Relaxed structures from a DFT study of these cases:
- an O vacancy with added H near the interface of amorphous HfO2 on amorphous SiO2
- an O vacancy near the interface of amorphous HfO2 on amorphous SiO2

They can include metastable forms and reference structures, such as a clean host or a free molecule. Learned potentials proposed many of the starting structures, and made any amorphous part.

A periodic cell (HHf40O149Si35, net moment 1 μB), relaxed in r2SCAN:
225
Lattice="11 0 0 0 11 0 0 0 24.3671" pbc="T T T"
O 7.058 3.648 0.117
Si 8.04 2.338 0.201
Hf 8.065 7.341 0.167
Hf 3.28 10.72 0.262
O 0.801 8.62 0.483
O 1.22 3.272 0.573
O 7.077 1.195 0.915
Hf 4.356 7.59 0.936
O 9.361 2.784 1.075
Hf 10.628 4.643 1.153
O 1.563 0.233 1.31
O 6.279 8.007 1.29
Hf 10.806 10.219 1.269
O 8.75 5.725 1.351
O 9.072 8.662 1.466
Hf 7.341 10.065 1.535
O 3.974 0.837 1.872
O 3.412 9.244 1.899
O 9.137 0.15 1.996
Hf 2.252 2.116 2.08
O 0.616 5.935 2.334
O 4.208 3.299 2.419
O 3.436 6.684 2.482
Hf 5.697 1.905 2.638
O 7.433 2.925 2.926
O 5.867 10.778 2.904
O 0.303 1.677 3.022
Hf 7.859 4.907 3.047
O 0.254 9.095 2.999
Hf 9.334 1.906 3.121
O 9.84 4.157 3.223
Hf 1.685 7.626 3.284
O 1.797 3.661 3.395
O 7.671 9.243 3.39
O 5.913 5.41 3.464
Hf 3.72 10.458 3.522
Hf 3.899 4.955 3.59
Hf 9.416 8.284 3.572
O 2.612 1.06 3.953
O 8.262 6.644 4.069
O 8.289 0.616 4.4
Hf 0.381 5.05 4.371
O 2.778 8.798 4.51
O 5.464 1.694 4.601
O 2.229 6.021 4.633
O 10.957 7.112 4.568
Hf 6.702 10.21 4.866
Hf 1.173 2.065 5.004
O 10.032 2.407 5.209
O 4.71 10.247 5.218
O 3.949 3.916 5.321
O 7.606 4.422 5.287
Hf 6.604 6.317 5.418
O 6.181 8.273 5.363
O 9.355 8.989 5.489
O 0.344 0.229 5.641
O 4.572 6.331 5.616
O 1.317 3.939 5.828
Hf 9.286 0.377 6.13
O 10.154 5.301 6.08
Hf 4.191 8.415 6.154
Hf 4.528 2.213 6.291
Hf 8.968 3.674 6.503
O 2.503 1.684 6.609
Hf 2.84 5.227 6.6
Hf 9.919 7.28 6.562
O 7.393 10.651 6.724
O 7.918 6.694 6.978
Hf 0.997 10.131 7.146
O 8.446 1.852 7.19
O 0.664 8.126 7.223
O 2.939 9.85 7.22
O 4.989 0.611 7.497
O 6.023 2.905 7.541
O 3.225 7.076 7.521
O 9.966 10.339 7.776
O 3.487 3.742 7.935
O 5.148 8.792 7.907
O 0.072 3.006 8.025
O 1.314 5.526 8.023
Hf 6.853 0.97 8.242
O 8.832 4.297 8.447
O 5.688 5.759 8.379
Hf 1.896 2.274 8.496
O 1.091 0.394 8.714
O 9.85 6.714 8.715
Hf 4.061 10.437 8.908
Hf 7.763 6.068 8.989
Hf 1.737 7.374 8.961
Hf 10.82 4.638 9.129
Hf 5.215 3.91 9.181
Hf 4.85 7.428 9.328
O 3.471 1.407 9.475
O 3.157 8.709 9.605
O 6.12 10.483 9.603
O 8.512 1.062 9.657
Hf 10.2 10.73 9.748
O 6.893 7.672 9.782
O 0.412 8.863 9.792
O 6.051 2.167 10.038
O 3.333 6.192 10.043
O 6.952 4.549 10.182
O 1.421 3.546 10.262
O 0.773 6.177 10.523
Hf 8.058 2.875 10.562
O 8.988 9.26 10.599
Hf 10.194 7.578 10.74
O 9.887 3.711 10.839
H 8.721 6.264 10.779
O 4.046 3.781 10.929
Hf 7.015 9.393 11.017
O 10.919 0.902 11.112
O 3.909 10.69 11.241
O 5.096 8.372 11.284
Hf 4.226 1.767 11.385
Hf 2.51 5.069 11.448
Hf 0.29 2.633 11.86
Si 4.119 9.363 12.133
O 2.414 1.978 12.329
O 7.319 10.891 12.251
O 7.935 2.431 12.434
O 10.554 7.624 12.639
O 5.465 1.673 12.891
O 2.82 8.712 12.856
O 0.98 4.36 12.988
Si 7.015 1.245 13.065
O 3.37 5.863 13.053
O 7.301 8.242 13.15
O 5.096 9.787 13.387
O 0.342 1.897 13.741
Si 1.876 1.461 13.81
O 2.049 10.889 13.944
O 7.92 5.778 14.125
Si 10.822 7.568 14.219
Si 6.036 8.748 14.187
O 9.672 3.964 14.336
O 5.186 7.375 14.349
Si 2.262 9.346 14.258
Si 0.224 4.524 14.449
Si 4.239 6.039 14.386
Si 7.983 7.358 14.421
O 7.396 1.077 14.63
O 5.082 4.66 14.613
O 0.278 6.119 14.704
O 0.891 8.658 14.692
O 2.789 2.212 14.887
O 9.395 7.944 14.904
Si 8.446 4.625 15.162
O 6.81 9.618 15.339
O 3.292 9.224 15.501
O 7.198 3.76 15.743
Si 7.576 0.006 15.799
O 0.767 3.901 15.837
O 3.418 6.245 15.787
Si 5.585 3.902 15.963
O 9.145 10.97 16.246
O 4.923 2.445 16.264
Si 3.374 1.985 16.372
O 9.146 5.325 16.442
O 3.045 0.475 16.815
O 0.275 1.459 16.851
Si 3.344 9.907 16.968
Si 0.895 2.955 17.136
O 6.843 0.41 17.179
O 5.071 4.805 17.23
Si 4.178 6.172 17.224
O 2.495 2.877 17.406
O 5.269 7.352 17.444
Si 9.97 0.689 17.452
O 4.79 9.874 17.6
Si 8.925 5.707 17.988
O 2.405 9.051 17.963
O 7.604 6.568 18.115
Si 6.145 10.4 18.211
O 9.135 1.847 18.254
O 3.087 6.442 18.39
O 0.152 3.497 18.481
O 10.181 6.569 18.5
O 6.997 9.05 18.512
Si 6.433 7.531 18.559
O 10.342 10.586 18.582
O 8.703 4.371 18.858
Si 9.687 3.123 19.096
Si 2.608 7.862 19.057
O 5.906 0.195 19.581
O 1.203 7.619 19.746
Si 10.663 7.234 19.884
O 5.928 7.113 20.045
Si 9.879 10.206 20.094
O 3.661 8.352 20.205
O 9.854 8.598 20.228
O 8.402 10.764 20.426
Si 6.997 0.497 20.722
O 9.681 2.852 20.705
O 7.198 2.087 20.813
O 10.455 6.158 21.085
Si 4.758 7.536 21.09
O 10.922 10.892 21.135
Si 8.358 2.838 21.651
O 3.988 6.252 21.71
O 7.821 4.307 22.047
O 6.366 10.977 22.102
O 5.453 8.483 22.23
O 1.058 7.483 22.541
Si 0.436 0.301 22.605
O 0.991 1.844 22.609
Si 10.683 6.56 22.645
O 5.22 4.193 22.715
O 2.619 4.086 22.785
Si 3.899 5.123 22.893
O 1.742 10.252 22.936
Si 6.142 9.712 23.048
O 8.563 2.022 23.052
Si 6.704 4.606 23.197
O 9.447 7.43 23.164
Si 1.973 2.784 23.523
Si 1.628 8.629 23.488
O 6.774 6.142 23.608
O 10.847 5.326 23.684
O 3.207 8.577 23.847
O 7.514 9.325 23.832
O 10.428 10.952 23.789
O 3.08 1.76 24.131
O 3.941 5.913 24.296
O 5.226 10.211 24.3

A periodic cell (HHf40O149Si35, charge -1), relaxed in r2SCAN:
225
Lattice="11 0 0 0 11 0 0 0 24.3671" pbc="T T T"
O 7.054 3.667 0.088
Si 8.025 2.35 0.188
Hf 8.076 7.35 0.182
Hf 3.308 10.747 0.234
O 0.791 8.671 0.506
O 1.238 3.248 0.56
O 7.055 1.216 0.893
Hf 4.355 7.605 0.932
O 9.351 2.784 1.058
Hf 10.638 4.624 1.151
O 1.599 0.255 1.263
O 8.764 5.728 1.345
O 6.28 8.017 1.273
Hf 10.818 10.294 1.315
O 9.069 8.68 1.466
Hf 7.32 10.082 1.522
O 3.975 0.875 1.855
O 3.449 9.275 1.872
O 9.09 0.156 1.982
Hf 2.232 2.108 2.095
O 0.644 5.909 2.305
O 4.172 3.34 2.467
O 3.44 6.712 2.48
Hf 5.67 1.939 2.658
O 7.417 2.944 2.907
O 5.858 10.81 2.901
O 0.258 1.55 2.968
O 0.255 9.134 3.004
Hf 9.315 1.901 3.119
Hf 7.883 4.916 3.051
O 9.84 4.143 3.205
Hf 1.661 7.629 3.28
O 1.654 3.574 3.408
O 5.943 5.447 3.438
O 7.644 9.254 3.374
Hf 3.725 10.463 3.51
Hf 3.968 5.032 3.633
Hf 9.409 8.32 3.568
O 2.594 1.047 3.939
O 8.273 6.668 4.056
O 8.275 0.627 4.399
Hf 0.385 5.039 4.361
O 10.961 7.121 4.508
O 2.79 8.795 4.473
O 5.447 1.718 4.613
O 2.23 6.012 4.617
Hf 6.694 10.223 4.862
Hf 1.166 2.056 5.008
O 10.043 2.397 5.179
O 4.704 10.253 5.207
O 3.914 3.907 5.307
O 7.623 4.433 5.272
O 6.171 8.285 5.345
Hf 6.641 6.343 5.424
O 9.351 9.04 5.467
O 0.341 0.217 5.642
O 4.59 6.311 5.568
O 1.302 3.934 5.832
O 10.145 5.315 6.026
Hf 9.288 0.352 6.129
Hf 4.189 8.41 6.146
Hf 4.513 2.238 6.32
Hf 8.995 3.667 6.49
Hf 9.92 7.285 6.545
O 2.487 1.69 6.607
Hf 2.816 5.214 6.613
O 7.383 10.65 6.723
O 7.915 6.746 6.955
O 0.71 8.135 7.14
O 8.453 1.847 7.179
O 2.953 9.862 7.187
Hf 1.004 10.131 7.152
O 4.983 0.622 7.486
O 3.222 7.067 7.489
O 6.032 2.911 7.559
O 9.966 10.341 7.783
O 3.5 3.729 7.931
O 5.154 8.772 7.889
O 0.053 3 8.048
O 1.302 5.511 7.998
Hf 6.856 0.979 8.232
O 8.853 4.336 8.38
O 5.677 5.763 8.415
Hf 1.866 2.292 8.499
O 9.905 6.816 8.582
O 1.107 0.389 8.726
Hf 1.71 7.376 8.926
Hf 4.038 10.444 8.893
Hf 7.868 6.07 8.99
Hf 5.243 3.933 9.2
Hf 10.781 4.679 9.188
Hf 4.861 7.429 9.333
O 3.452 1.396 9.491
O 3.148 8.718 9.568
O 6.09 10.482 9.556
O 8.485 1.016 9.675
O 0.399 8.853 9.735
O 6.914 7.637 9.84
Hf 10.24 10.668 9.767
O 3.34 6.211 10.046
O 6.032 2.152 10.068
O 7.01 4.514 10.178
O 1.441 3.541 10.279
O 0.8 6.135 10.447
Hf 8.04 2.811 10.623
Hf 10.17 7.501 10.734
O 9.007 9.233 10.669
O 9.888 3.573 10.834
O 4.053 3.801 10.938
Hf 7.01 9.407 10.945
O 10.936 0.839 11.149
O 5.077 8.408 11.288
O 3.923 10.709 11.295
Hf 4.234 1.778 11.382
Hf 2.506 5.097 11.441
Hf 0.327 2.592 11.844
H 8.722 6.555 12.007
Si 4.134 9.386 12.184
O 7.247 10.872 12.231
O 2.427 1.983 12.355
O 7.894 2.396 12.504
O 0.12 7.589 12.482
O 5.426 1.658 12.943
O 2.835 8.742 12.912
O 0.952 4.372 12.976
O 7.182 8.209 12.988
Si 6.966 1.197 13.094
O 3.405 5.888 13.058
Si 8.309 7.084 13.375
O 5.104 9.752 13.474
Si 1.88 1.488 13.835
O 0.345 1.926 13.761
O 2.048 10.921 14.002
Si 10.98 7.551 14.064
O 7.646 5.848 14.173
Si 6.081 8.679 14.162
O 9.604 4.171 14.285
O 9.386 7.789 14.347
Si 2.245 9.373 14.296
Si 0.206 4.57 14.434
Si 4.263 6.027 14.4
O 5.298 7.305 14.442
O 7.374 0.922 14.638
O 5.034 4.608 14.639
O 0.386 6.15 14.735
O 0.856 8.713 14.745
O 2.801 2.234 14.912
Si 8.362 4.76 15.158
O 6.99 9.377 15.315
O 3.268 9.227 15.542
O 7.195 3.801 15.774
O 0.676 3.873 15.821
O 3.432 6.265 15.796
Si 7.637 10.832 15.771
Si 5.577 3.896 15.994
O 9.203 10.878 16.23
O 4.939 2.432 16.316
Si 3.382 1.996 16.394
O 9.082 5.481 16.41
O 0.292 1.421 16.843
O 3.064 0.492 16.86
Si 3.329 9.918 16.997
O 6.879 0.259 17.127
Si 0.877 2.936 17.113
Si 4.178 6.183 17.236
O 5.046 4.799 17.256
Si 9.99 0.641 17.436
O 2.477 2.902 17.393
O 5.301 7.325 17.479
O 4.781 9.832 17.616
Si 8.928 5.722 17.987
O 2.376 9.091 18.004
O 9.132 1.797 18.218
Si 6.139 10.359 18.219
O 7.627 6.568 18.265
O 3.079 6.479 18.391
O 0.143 3.456 18.469
O 10.208 6.537 18.517
Si 6.417 7.5 18.637
O 6.961 9.024 18.623
O 10.361 10.562 18.591
O 8.699 4.328 18.761
Si 9.669 3.086 19.054
Si 2.595 7.887 19.076
O 5.907 0.247 19.531
O 1.197 7.63 19.774
Si 10.66 7.228 19.899
O 5.876 7.062 20.099
Si 9.87 10.197 20.098
O 3.651 8.378 20.221
O 9.834 8.588 20.229
O 8.395 10.777 20.398
Si 6.987 0.506 20.694
O 9.651 2.847 20.667
O 7.175 2.096 20.807
O 10.461 6.156 21.101
Si 4.716 7.54 21.125
O 10.896 10.884 21.151
Si 8.343 2.848 21.634
O 3.914 6.275 21.732
O 7.812 4.322 22.018
O 6.349 10.954 22.056
O 5.434 8.479 22.252
Si 0.425 0.308 22.615
O 0.981 1.85 22.592
O 1.054 7.491 22.573
O 5.216 4.23 22.687
Si 10.688 6.559 22.663
O 2.61 4.091 22.779
Si 3.88 5.133 22.902
O 1.731 10.26 22.925
O 8.552 2.036 23.034
Si 6.152 9.711 23.039
Si 6.703 4.631 23.176
O 9.451 7.429 23.171
Si 1.984 2.773 23.503
Si 1.614 8.653 23.511
O 6.784 6.164 23.592
O 10.852 5.312 23.681
O 3.2 8.593 23.844
O 7.528 9.33 23.809
O 10.428 10.982 23.811
O 3.119 1.749 24.042
O 3.938 5.913 24.307
O 5.256 10.227 24.296

A periodic cell (HHf40O149Si35, net moment 1 μB), relaxed in r2SCAN:
225
Lattice="11 0 0 0 11 0 0 0 24.3671" pbc="T T T"
O 7.036 3.646 0.089
Si 8.033 2.348 0.183
Hf 8.034 7.35 0.161
Hf 3.261 10.717 0.276
O 0.798 8.601 0.505
O 1.178 3.276 0.578
O 7.081 1.2 0.903
Hf 4.334 7.573 0.947
O 9.342 2.798 1.072
Hf 10.598 4.657 1.153
O 1.532 0.232 1.336
O 8.716 5.733 1.345
O 6.251 8.025 1.281
Hf 10.789 10.204 1.266
O 9.054 8.663 1.468
Hf 7.34 10.082 1.539
O 3.952 0.841 1.883
O 3.418 9.254 1.897
O 9.139 0.16 2.005
Hf 2.235 2.127 2.082
O 0.582 5.949 2.343
O 4.197 3.298 2.406
O 3.402 6.69 2.496
Hf 5.682 1.908 2.635
O 7.416 2.929 2.922
O 5.861 10.791 2.901
O 0.294 1.726 3.043
Hf 7.822 4.915 3.038
O 0.227 9.098 3.013
Hf 9.318 1.92 3.125
O 9.812 4.168 3.225
Hf 1.656 7.629 3.296
O 1.82 3.706 3.379
O 7.661 9.255 3.395
O 5.879 5.417 3.456
Hf 3.698 10.469 3.526
Hf 3.847 4.94 3.577
Hf 9.395 8.285 3.584
O 2.595 1.077 3.964
O 8.236 6.646 4.063
O 8.278 0.626 4.407
Hf 0.355 5.056 4.372
O 2.756 8.811 4.506
O 5.445 1.706 4.6
O 2.202 6.034 4.648
O 10.932 7.114 4.585
Hf 6.689 10.22 4.868
Hf 1.152 2.067 5.02
O 10.004 2.417 5.221
O 4.698 10.251 5.211
O 3.931 3.932 5.324
O 7.564 4.425 5.277
Hf 6.574 6.324 5.408
O 6.168 8.282 5.364
O 9.329 8.98 5.511
O 4.553 6.343 5.636
O 0.321 0.24 5.653
O 1.294 3.941 5.82
Hf 9.265 0.397 6.147
O 10.125 5.3 6.083
Hf 4.174 8.422 6.154
Hf 4.508 2.228 6.29
Hf 8.924 3.688 6.494
O 2.488 1.696 6.624
Hf 2.82 5.237 6.604
Hf 9.893 7.276 6.58
O 7.374 10.664 6.73
O 7.888 6.675 6.985
O 8.422 1.867 7.204
O 0.634 8.134 7.235
O 2.924 9.859 7.191
Hf 0.982 10.133 7.15
O 4.957 0.625 7.485
O 3.204 7.082 7.534
O 6.001 2.914 7.553
O 9.959 10.372 7.8
O 5.122 8.8 7.904
O 0.077 2.98 8.047
O 3.468 3.753 7.951
O 1.279 5.535 7.996
Hf 6.822 0.986 8.24
O 8.823 4.299 8.441
O 5.659 5.76 8.418
Hf 1.896 2.272 8.523
O 1.132 0.361 8.741
O 9.813 6.713 8.755
Hf 4.014 10.456 8.898
Hf 7.744 6.061 8.997
Hf 1.703 7.371 8.966
Hf 10.809 4.631 9.124
Hf 5.197 3.911 9.204
Hf 4.812 7.447 9.329
O 3.481 1.425 9.512
O 3.114 8.736 9.586
O 6.06 10.507 9.568
O 8.482 1.033 9.668
O 6.87 7.678 9.771
O 0.38 8.849 9.805
Hf 10.209 10.708 9.773
O 6.043 2.175 10.065
O 3.296 6.222 10.064
O 6.96 4.539 10.195
O 1.42 3.551 10.282
O 0.745 6.126 10.482
Hf 8.055 2.847 10.58
O 8.999 9.248 10.658
Hf 10.212 7.553 10.818
O 9.869 3.729 10.852
H 8.665 6.295 10.886
Hf 6.997 9.418 10.943
O 4.039 3.806 10.96
O 10.894 0.941 11.107
O 5.059 8.413 11.269
O 3.905 10.72 11.314
Hf 4.229 1.781 11.426
Hf 2.505 5.098 11.481
Hf 0.286 2.662 11.873
Si 4.132 9.388 12.191
O 7.271 10.893 12.2
O 2.406 2.008 12.358
O 7.952 2.406 12.459
O 0.15 7.644 12.544
O 5.475 1.684 12.935
O 7.22 8.215 12.92
O 2.844 8.744 12.936
O 0.974 4.402 13.018
Si 7.019 1.218 13.073
O 3.412 5.918 13.063
Si 8.4 7.129 13.297
O 5.142 9.746 13.447
Si 1.865 1.493 13.838
O 0.332 1.941 13.762
O 7.728 5.825 13.978
O 2.035 10.923 13.982
Si 10.984 7.587 14.138
Si 6.132 8.675 14.124
Si 2.261 9.388 14.32
O 9.651 4.172 14.356
Si 4.297 6.046 14.393
O 5.365 7.296 14.402
O 9.386 7.831 14.386
Si 0.24 4.591 14.492
O 7.444 0.93 14.606
O 5.039 4.611 14.605
O 0.392 6.176 14.781
O 0.877 8.737 14.804
O 2.8 2.214 14.917
Si 8.361 4.814 15.106
O 7.048 9.376 15.26
O 3.304 9.247 15.544
O 7.211 3.825 15.693
Si 7.679 10.831 15.742
O 3.507 6.309 15.804
O 0.724 3.893 15.868
Si 5.6 3.891 15.95
O 9.236 10.866 16.222
O 4.982 2.419 16.253
Si 3.43 1.984 16.384
O 8.921 5.665 16.36
O 0.342 1.406 16.825
O 3.155 0.484 16.878
Si 3.371 9.905 17.017
O 6.869 0.235 17.072
Si 0.935 2.913 17.134
O 5.072 4.765 17.229
Si 4.28 6.193 17.232
Si 10.047 0.611 17.424
O 2.537 2.885 17.396
O 5.489 7.252 17.438
O 4.815 9.741 17.647
Si 8.947 5.725 17.968
O 2.388 9.101 18.015
O 9.186 1.742 18.232
Si 6.18 10.327 18.193
O 3.213 6.535 18.399
O 0.213 3.396 18.506
O 10.288 6.468 18.462
O 8.756 4.26 18.597
O 7.736 6.547 18.555
O 7.043 9.018 18.596
O 10.427 10.523 18.565
Si 6.492 7.498 18.684
Si 9.712 3.055 19.034
Si 2.626 7.899 19.088
O 5.96 0.226 19.498
O 1.233 7.552 19.748
Si 10.688 7.18 19.856
O 5.834 7.128 20.113
Si 9.916 10.162 20.067
O 9.877 8.551 20.177
O 3.609 8.416 20.285
O 8.448 10.756 20.382
Si 7.033 0.478 20.668
O 9.65 2.889 20.655
O 7.204 2.069 20.795
O 10.444 6.137 21.081
O 10.941 10.845 21.132
Si 4.685 7.563 21.159
Si 8.346 2.85 21.624
O 3.903 6.278 21.759
O 7.783 4.311 22.015
O 6.384 10.928 22.026
O 5.416 8.474 22.302
O 1.021 7.499 22.54
Si 0.424 0.28 22.606
O 0.966 1.829 22.613
Si 10.651 6.568 22.636
O 5.188 4.208 22.695
O 2.584 4.078 22.797
Si 3.858 5.119 22.912
O 8.572 2.047 23.033
Si 6.126 9.732 23.046
O 1.735 10.246 22.961
O 9.408 7.435 23.145
Si 6.676 4.609 23.175
Si 1.933 2.78 23.534
Si 1.615 8.619 23.502
O 6.753 6.141 23.604
O 10.818 5.344 23.688
O 7.492 9.349 23.846
O 10.407 10.926 23.781
O 3.193 8.558 23.861
O 3.038 1.768 24.164
O 3.92 5.881 24.331
O 5.201 10.292 24.259

A periodic cell (HHf40O149Si35, charge +1), relaxed in r2SCAN:
225
Lattice="11 0 0 0 11 0 0 0 24.3671" pbc="T T T"
O 7.042 3.711 0.091
Hf 8.057 7.369 0.117
Si 7.995 2.388 0.186
Hf 3.31 10.768 0.218
O 0.799 8.717 0.499
O 1.227 3.278 0.554
O 7.03 1.266 0.93
Hf 4.358 7.616 0.897
O 9.322 2.82 1.065
Hf 10.635 4.636 1.12
O 6.274 8.013 1.239
O 1.628 0.273 1.264
Hf 10.822 10.36 1.292
O 8.753 5.829 1.43
O 9.062 8.731 1.373
Hf 7.276 10.093 1.467
O 3.989 0.887 1.861
O 3.391 9.258 1.895
O 9.057 0.158 1.953
Hf 2.246 2.119 2.056
O 0.68 5.9 2.264
O 4.201 3.375 2.503
O 3.478 6.709 2.475
Hf 5.676 1.955 2.678
O 0.224 1.521 2.923
O 5.833 10.792 2.911
O 7.4 3.016 2.954
O 0.237 9.148 2.954
Hf 9.277 1.9 3.067
Hf 7.925 4.97 3.122
O 9.845 4.152 3.206
Hf 1.682 7.668 3.19
O 7.58 9.175 3.29
O 1.626 3.537 3.404
Hf 9.37 8.307 3.372
Hf 3.724 10.466 3.495
O 5.993 5.497 3.58
Hf 4.002 5.073 3.657
O 2.581 1.038 3.924
O 8.351 6.679 4.244
O 8.197 0.616 4.329
Hf 0.42 5.028 4.295
O 10.95 7.137 4.383
O 2.742 8.782 4.497
O 5.397 1.692 4.625
O 2.221 6.01 4.599
Hf 6.681 10.141 4.82
Hf 1.141 2.016 4.963
O 10.018 2.334 5.148
O 4.688 10.188 5.213
O 3.885 3.897 5.332
O 9.318 9.111 5.278
O 7.659 4.436 5.397
O 6.18 8.211 5.411
O 0.309 0.181 5.604
O 4.527 6.302 5.555
Hf 6.584 6.259 5.555
O 1.266 3.9 5.822
Hf 9.225 0.37 6.035
O 10.197 5.329 5.978
Hf 4.157 8.365 6.121
Hf 9.866 7.334 6.171
Hf 4.457 2.199 6.31
Hf 9.105 3.647 6.499
O 2.433 1.646 6.607
Hf 2.752 5.157 6.588
O 7.324 10.675 6.668
O 8.077 6.788 7.002
O 8.401 1.861 7.121
Hf 0.872 10.085 7.123
O 0.457 8.043 7.171
O 2.808 9.69 7.346
O 4.893 0.568 7.518
O 3.171 7.011 7.451
O 5.913 2.901 7.573
O 9.863 10.313 7.696
O 5.113 8.721 7.894
O 3.408 3.687 7.964
O 1.217 5.533 8.044
O 0.037 3.021 8.054
O 5.777 5.734 8.118
Hf 6.787 1.022 8.168
O 8.849 4.272 8.407
Hf 1.846 2.231 8.502
O 0.947 0.406 8.629
Hf 7.744 5.964 8.836
Hf 1.716 7.412 8.823
Hf 4.04 10.331 8.925
Hf 5.101 3.989 9.253
Hf 10.826 4.615 9.269
Hf 4.92 7.338 9.333
O 3.33 1.23 9.532
O 6.143 10.468 9.514
O 8.443 1.102 9.612
O 9.636 6.396 9.566
O 3.238 8.487 9.689
O 0.451 8.903 9.656
Hf 10.135 10.839 9.651
O 6.979 7.555 9.765
O 3.77 5.791 9.947
O 5.976 2.19 10.032
O 6.914 4.608 10.213
O 1.383 3.544 10.306
O 1.063 6.297 10.516
O 9.077 9.314 10.522
Hf 7.963 2.845 10.604
Hf 7.079 9.381 10.825
O 9.806 3.688 10.914
Hf 10.387 7.744 10.877
O 3.999 3.623 11.022
O 10.888 0.922 11.065
O 5.265 8.277 11.317
O 4.037 10.53 11.279
Hf 4.178 1.635 11.406
Hf 2.574 5.049 11.454
H 7.906 6.506 11.745
Hf 0.258 2.609 11.916
O 8.471 7.189 12.138
Si 4.306 9.251 12.241
O 2.366 1.865 12.346
O 7.389 10.685 12.252
O 7.887 2.255 12.429
O 0.162 7.838 12.635
O 5.458 1.45 12.869
O 0.977 4.356 12.988
O 3.425 5.854 13.04
O 2.99 8.667 12.984
Si 7.006 1.034 13.071
O 5.334 9.621 13.464
Si 1.839 1.384 13.844
O 0.309 1.859 13.77
Si 8.104 7.383 13.81
O 1.974 10.808 13.963
Si 10.98 7.633 14.213
O 9.607 4.067 14.279
O 7.771 5.879 14.294
Si 6.212 8.567 14.339
Si 0.186 4.55 14.437
Si 4.252 5.974 14.416
O 5.27 7.248 14.447
Si 2.357 9.312 14.351
O 9.418 8.012 14.507
O 7.371 0.863 14.629
O 5.027 4.557 14.622
O 0.241 6.138 14.692
O 2.78 2.13 14.899
O 1.042 8.592 14.932
Si 8.408 4.688 15.203
O 3.444 9.306 15.542
O 6.904 9.425 15.547
O 7.194 3.755 15.759
O 0.713 3.886 15.804
O 3.4 6.213 15.792
Si 7.601 10.884 15.874
Si 5.578 3.867 15.992
O 4.915 2.416 16.304
O 9.172 10.941 16.291
Si 3.359 1.976 16.4
O 9.173 5.313 16.475
O 3.023 0.491 16.91
O 0.275 1.468 16.869
Si 3.361 9.93 17.033
Si 0.875 2.975 17.126
O 6.849 0.379 17.211
O 5.072 4.806 17.235
Si 4.166 6.165 17.233
O 2.478 2.926 17.377
Si 9.979 0.697 17.485
O 5.245 7.36 17.456
O 4.764 9.886 17.744
O 2.376 9.028 17.935
Si 8.913 5.721 18.008
O 7.579 6.568 18.091
O 9.137 1.861 18.271
Si 6.151 10.402 18.276
O 3.069 6.431 18.394
O 0.14 3.531 18.468
O 10.154 6.607 18.512
Si 6.417 7.53 18.568
O 6.991 9.046 18.575
O 10.343 10.6 18.622
O 8.695 4.392 18.891
Si 2.593 7.86 19.045
Si 9.688 3.145 19.103
O 5.918 0.231 19.622
O 1.197 7.635 19.757
Si 10.657 7.258 19.892
O 5.915 7.097 20.053
Si 9.872 10.222 20.127
O 3.654 8.373 20.175
O 9.85 8.615 20.267
O 8.4 10.784 20.481
O 9.703 2.871 20.714
Si 7.004 0.543 20.753
O 7.21 2.132 20.809
O 10.474 6.168 21.085
Si 4.741 7.564 21.07
O 10.923 10.914 21.152
Si 8.373 2.876 21.646
O 3.958 6.301 21.709
O 7.84 4.349 22.031
O 6.344 0.051 22.137
O 5.428 8.538 22.2
Si 0.45 0.352 22.6
O 1.016 1.888 22.577
Si 10.693 6.58 22.637
O 1.066 7.504 22.578
O 5.217 4.234 22.667
O 2.615 4.131 22.774
Si 3.897 5.16 22.87
O 1.751 10.298 22.929
Si 6.136 9.742 23.022
O 8.541 2.055 23.052
O 9.457 7.452 23.144
Si 6.7 4.646 23.153
Si 1.994 2.816 23.495
Si 1.617 8.682 23.499
O 6.77 6.184 23.556
O 10.822 5.335 23.673
O 10.453 0.05 23.806
O 3.206 8.628 23.837
O 7.515 9.342 23.779
O 3.114 1.8 24.094
O 3.95 5.936 24.284
O 5.268 10.213 24.336
